Relaxed structures from a DFT study of the step O-HfCl3* + H2O → O-HfCl2(OH)* + HCl (earlier: HfCl4 binds at O-H and loses Cl as HCl) on hydroxylated monoclinic HfO2(-111), with 2.3 terminal OH and 2.3 bridging OH per nm²

They can include metastable forms, forms that only their symmetry keeps from distorting, and reference structures, such as a clean host or a free molecule. Many lattices were held, and may come from another functional. Learned potentials proposed many of the starting structures, and made any amorphous part.

A slab (2 Cl, 12 H, 37 Hf and 79 O atoms), relaxed in r2SCAN+rVV10 with the first 45 atoms held:
130
Lattice="11.8704 0 0 -4.9449 11.0328 0 0 0 23" pbc="T T F"
H 5.751 0.775 4.754
H 0.148 4.439 4.75
H 6.411 8.122 4.751
O 6.536 0.742 5.306
O 0.933 4.409 5.303
O 7.196 8.091 5.304
H 7.313 2.317 5.539
H 1.708 5.995 5.537
H -3.897 9.674 5.537
O 7.827 3.063 5.944
O 2.221 6.74 5.943
O -3.384 10.418 5.944
O 10.59 0.437 6.467
O 4.985 4.115 6.467
O -0.62 7.793 6.467
O 4.18 0.523 6.641
O -1.425 4.201 6.641
O 4.84 7.878 6.641
Hf 9.5 2.307 7.013
Hf 3.895 5.984 7.013
Hf -1.71 9.662 7.013
O 1.743 1.992 7.059
O 8.008 5.67 7.058
O 2.403 9.348 7.057
Hf 6.26 0.164 7.235
Hf 3.756 2.563 7.218
Hf 0.655 3.841 7.234
Hf -1.849 6.241 7.217
Hf 6.92 7.519 7.234
Hf 4.416 9.918 7.217
O 8.253 0.694 7.278
O 2.648 4.372 7.278
O -2.957 8.05 7.277
Hf 0.508 0.409 7.537
Hf 6.774 4.087 7.537
Hf 1.168 7.764 7.537
O 5.817 2.116 7.938
O 0.213 5.793 7.937
O 6.478 9.47 7.937
O -0.556 2.245 8.128
O 5.71 5.923 8.128
O 0.104 9.6 8.128
O 8.502 3.201 8.478
O 2.897 6.879 8.478
O -2.708 10.556 8.478
O 3.71 2.781 9.199
O -1.897 6.455 9.178
O 4.355 10.123 9.181
O 6.609 0.167 9.547
O 1.022 3.83 9.548
O 7.271 7.502 9.518
O 0.201 0.301 9.683
O 6.47 3.968 9.695
O 0.87 7.662 9.693
Hf -0.1 5.659 10.04
Hf 6.151 9.327 10.033
Hf 5.472 1.99 10.069
Hf -0.27 2.286 10.276
O -1.386 4.097 10.318
Hf 5.996 5.957 10.292
Hf 0.397 9.645 10.318
O 4.215 0.41 10.355
O 9.611 1.687 10.431
O 4.882 7.767 10.351
O -1.576 9.039 10.448
Hf 8.516 3.507 10.486
O 4.029 5.353 10.457
Hf 2.904 7.183 10.512
Hf -2.702 10.844 10.495
Hf 8.358 0.105 10.729
Hf -2.851 7.472 10.718
Hf 2.776 3.788 10.775
O 1.764 1.792 11.093
O 8.032 5.481 11.08
O 2.429 9.164 11.11
O -3.981 9.293 11.226
O 7.228 1.95 11.3
O 1.638 5.639 11.255
O -1.063 6.672 11.581
O 5.203 10.357 11.578
O 4.556 2.922 11.687
O -0.284 2.586 12.293
O 5.993 6.245 12.315
O 0.422 9.98 12.354
O 8.84 3.561 12.635
O -2.454 10.841 12.65
O 3.195 7.228 12.676
O 8.042 0.007 12.843
O 2.418 3.694 12.845
O -3.19 7.328 12.81
Hf 1.431 1.692 13.212
Hf 7.732 5.388 13.236
Hf 2.11 9.078 13.309
O 6.249 8.75 13.448
Hf 7.665 1.981 13.452
O 0 5.088 13.476
Hf 1.992 5.629 13.546
Hf -1.115 6.885 13.542
Hf -3.648 9.269 13.527
Hf 5.158 10.562 13.538
O 6.526 3.776 13.622
O 0.226 0.098 13.737
Hf 4.489 3.262 13.708
O 0.892 7.465 13.744
Hf -1.238 3.512 13.777
Hf 4.999 7.164 13.781
Hf -0.722 10.772 13.828
O 5.692 1.388 13.975
O 9.685 1.59 14.083
O 3.221 1.658 14.14
O 4.064 5.282 14.143
O -1.559 8.887 14.082
O -2.34 5.343 14.312
O 3.945 9.031 14.323
O 0.417 2.726 14.826
O 6.688 6.397 14.825
O 1.195 10.086 14.889
H 0.946 3.481 15.218
H 7.203 7.128 15.256
O 1.712 4.985 15.457
O -3.902 8.719 15.459
O 7.669 1.759 15.586
O 4.031 0.024 15.98
H 8.547 1.645 15.965
H 2.48 4.92 16.033
H -3.133 8.736 16.036
Hf 6.017 0.633 16.078
H 3.398 0.732 16.16
Cl 4.881 2.944 16.42
Cl 1.924 10.992 18.165

A slab (2 Cl, 12 H, 37 Hf and 79 O atoms), relaxed in rev-vdW-DF2 with the first 45 atoms held:
130
Lattice="11.8704 0 0 -4.9449 11.0328 0 0 0 23" pbc="T T F"
H 5.751 0.775 4.754
H 0.148 4.439 4.75
H 6.411 8.122 4.751
O 6.536 0.742 5.306
O 0.933 4.409 5.303
O 7.196 8.091 5.304
H 7.313 2.317 5.539
H 1.708 5.995 5.537
H -3.897 9.674 5.537
O 7.827 3.063 5.944
O 2.221 6.74 5.943
O -3.384 10.418 5.944
O 10.59 0.437 6.467
O 4.985 4.115 6.467
O -0.62 7.793 6.467
O 4.18 0.523 6.641
O -1.425 4.201 6.641
O 4.84 7.878 6.641
Hf 9.5 2.307 7.013
Hf 3.895 5.984 7.013
Hf -1.71 9.662 7.013
O 1.743 1.992 7.059
O 8.008 5.67 7.058
O 2.403 9.348 7.057
Hf 6.26 0.164 7.235
Hf 3.756 2.563 7.218
Hf 0.655 3.841 7.234
Hf -1.849 6.241 7.217
Hf 6.92 7.519 7.234
Hf 4.416 9.918 7.217
O 8.253 0.694 7.278
O 2.648 4.372 7.278
O -2.957 8.05 7.277
Hf 0.508 0.409 7.537
Hf 6.774 4.087 7.537
Hf 1.168 7.764 7.537
O 5.817 2.116 7.938
O 0.213 5.793 7.937
O 6.478 9.47 7.937
O -0.556 2.245 8.128
O 5.71 5.923 8.128
O 0.104 9.6 8.128
O 8.502 3.201 8.478
O 2.897 6.879 8.478
O -2.708 10.556 8.478
O 3.705 2.78 9.213
O -1.901 6.455 9.191
O 4.351 10.122 9.194
O 7.275 7.503 9.531
O 6.612 0.168 9.561
O 1.026 3.831 9.562
O 0.2 0.297 9.698
O 6.469 3.964 9.711
O 0.869 7.658 9.708
Hf 6.151 9.326 10.046
Hf 5.471 1.989 10.084
Hf -0.1 5.658 10.054
Hf -0.268 2.286 10.299
O -1.391 4.096 10.338
Hf 5.999 5.957 10.316
Hf 0.399 9.644 10.343
O 4.212 0.407 10.373
O 9.611 1.682 10.446
O 4.879 7.765 10.37
Hf 8.509 3.5 10.505
O 4.028 5.347 10.473
Hf 2.898 7.176 10.531
O -1.576 9.033 10.465
Hf -2.708 10.837 10.514
Hf -2.852 7.467 10.75
Hf 8.357 0.099 10.76
Hf 2.775 3.782 10.807
O 1.761 1.789 11.124
O 8.029 5.478 11.111
O 2.427 9.159 11.141
O 7.223 1.943 11.338
O 1.633 5.631 11.291
O -3.986 9.287 11.263
O -1.059 6.667 11.616
O 5.208 10.352 11.613
O 4.556 2.913 11.724
O -0.294 2.577 12.33
O 5.984 6.237 12.352
O 0.415 9.974 12.393
O 8.841 3.555 12.67
O 3.196 7.222 12.712
O -2.448 10.836 12.685
O 2.417 3.686 12.891
O -3.189 7.321 12.854
O 3.094 11.029 12.886
Hf 1.428 1.684 13.256
Hf 7.73 5.379 13.282
Hf 2.108 9.069 13.355
Hf 7.662 1.972 13.504
O 0 5.077 13.519
O 6.25 8.739 13.492
Hf 1.992 5.623 13.603
Hf -1.119 6.874 13.589
Hf -3.645 9.263 13.583
Hf 5.156 10.549 13.584
O 6.521 3.77 13.677
O 0.226 0.09 13.799
Hf 4.483 3.249 13.758
Hf -1.241 3.499 13.836
Hf 4.997 7.152 13.841
O 0.889 7.459 13.805
Hf -0.72 10.766 13.889
O 5.687 1.38 14.03
O 9.682 1.578 14.145
O -1.562 8.878 14.149
O 3.212 1.648 14.211
O 4.058 5.273 14.213
O -2.343 5.332 14.377
O 3.943 9.02 14.39
O 0.418 2.716 14.887
O 6.691 6.386 14.887
O 1.197 10.077 14.95
H 0.95 3.484 15.286
H 7.212 7.132 15.32
O 1.698 4.974 15.525
O 7.958 8.697 15.524
O 7.67 1.757 15.653
H 8.563 1.637 16.023
O 4.025 0.011 16.059
H 2.469 4.913 16.115
H -3.14 8.712 16.114
Hf 6.02 0.619 16.163
H 3.386 0.727 16.242
Cl 4.883 2.934 16.489
Cl 1.936 10.955 18.244

A slab (2 Cl, 12 H, 37 Hf and 79 O atoms), relaxed in PBEsol with the first 45 atoms held:
130
Lattice="11.8704 0 0 -4.9449 11.0328 0 0 0 23" pbc="T T F"
H 5.751 0.775 4.754
H 0.148 4.439 4.75
H 6.411 8.122 4.751
O 6.536 0.742 5.306
O 0.933 4.409 5.303
O 7.196 8.091 5.304
H 7.313 2.317 5.539
H 1.708 5.995 5.537
H -3.897 9.674 5.537
O 7.827 3.063 5.944
O 2.221 6.74 5.943
O -3.384 10.418 5.944
O 10.59 0.437 6.467
O 4.985 4.115 6.467
O -0.62 7.793 6.467
O 4.18 0.523 6.641
O -1.425 4.201 6.641
O 4.84 7.878 6.641
Hf 9.5 2.307 7.013
Hf 3.895 5.984 7.013
Hf -1.71 9.662 7.013
O 1.743 1.992 7.059
O 8.008 5.67 7.058
O 2.403 9.348 7.057
Hf 6.26 0.164 7.235
Hf 3.756 2.563 7.218
Hf 0.655 3.841 7.234
Hf -1.849 6.241 7.217
Hf 6.92 7.519 7.234
Hf 4.416 9.918 7.217
O 8.253 0.694 7.278
O 2.648 4.372 7.278
O -2.957 8.05 7.277
Hf 0.508 0.409 7.537
Hf 6.774 4.087 7.537
Hf 1.168 7.764 7.537
O 5.817 2.116 7.938
O 0.213 5.793 7.937
O 6.478 9.47 7.937
O -0.556 2.245 8.128
O 5.71 5.923 8.128
O 0.104 9.6 8.128
O 8.502 3.201 8.478
O 2.897 6.879 8.478
O -2.708 10.556 8.478
O 3.709 2.781 9.199
O -1.896 6.457 9.178
O 4.357 10.128 9.181
O 6.607 0.168 9.549
O 1.023 3.834 9.548
O 7.271 7.506 9.519
O 0.204 0.301 9.681
O 6.472 3.969 9.692
O 0.873 7.662 9.692
Hf -0.1 5.655 10.035
Hf 6.149 9.324 10.027
Hf 5.471 1.987 10.064
Hf -0.266 2.29 10.277
O -1.389 4.097 10.314
Hf 5.999 5.96 10.291
O 4.878 7.767 10.341
Hf 0.4 9.648 10.322
O 4.213 0.409 10.354
O 9.615 1.69 10.438
Hf 8.511 3.507 10.49
O 4.03 5.356 10.461
Hf 2.9 7.182 10.513
O -1.575 9.042 10.453
Hf -2.707 10.845 10.498
Hf 8.359 0.112 10.734
Hf -2.849 7.477 10.721
Hf 2.779 3.791 10.778
O 1.756 1.794 11.099
O 8.026 5.483 11.084
O 2.427 9.165 11.114
O -3.982 9.293 11.233
O 7.228 1.95 11.298
O 1.637 5.636 11.261
O -1.061 6.67 11.578
O 5.203 10.355 11.576
O 4.556 2.922 11.684
O -0.289 2.595 12.294
O 5.989 6.257 12.313
O 0.42 9.976 12.36
O 8.837 3.561 12.64
O 3.192 7.228 12.678
O -2.455 10.847 12.655
O 8.045 0.011 12.843
O 2.424 3.694 12.844
O -3.184 7.332 12.806
Hf 1.422 1.696 13.221
Hf 7.727 5.392 13.241
Hf 2.109 9.074 13.308
Hf 7.664 1.986 13.454
O 0.001 5.096 13.488
Hf 1.995 5.631 13.541
Hf -1.118 6.885 13.538
O 6.25 8.758 13.457
Hf -3.645 9.272 13.521
Hf 5.155 10.56 13.535
O 6.52 3.781 13.624
Hf 4.485 3.26 13.706
O 0.225 0.096 13.752
Hf -1.234 3.512 13.787
Hf 5.004 7.164 13.79
O 0.893 7.463 13.759
Hf -0.721 10.775 13.837
O 5.689 1.393 13.97
O 9.683 1.591 14.101
O 3.218 1.66 14.148
O -1.566 8.892 14.097
O 4.058 5.284 14.157
O -2.338 5.349 14.307
O 3.946 9.032 14.319
O 0.424 2.745 14.818
O 6.697 6.415 14.817
O 1.198 10.088 14.889
H 0.971 3.543 15.194
H 7.227 7.196 15.22
O 1.708 4.911 15.44
O 7.956 8.632 15.438
O 7.673 1.767 15.585
H 8.585 1.626 15.899
O 4.038 0.044 15.98
H 2.499 4.815 15.999
H -3.128 8.622 16.011
Hf 6.028 0.635 16.079
H 3.429 0.799 16.12
Cl 4.885 2.934 16.409
Cl 1.91 10.992 18.169
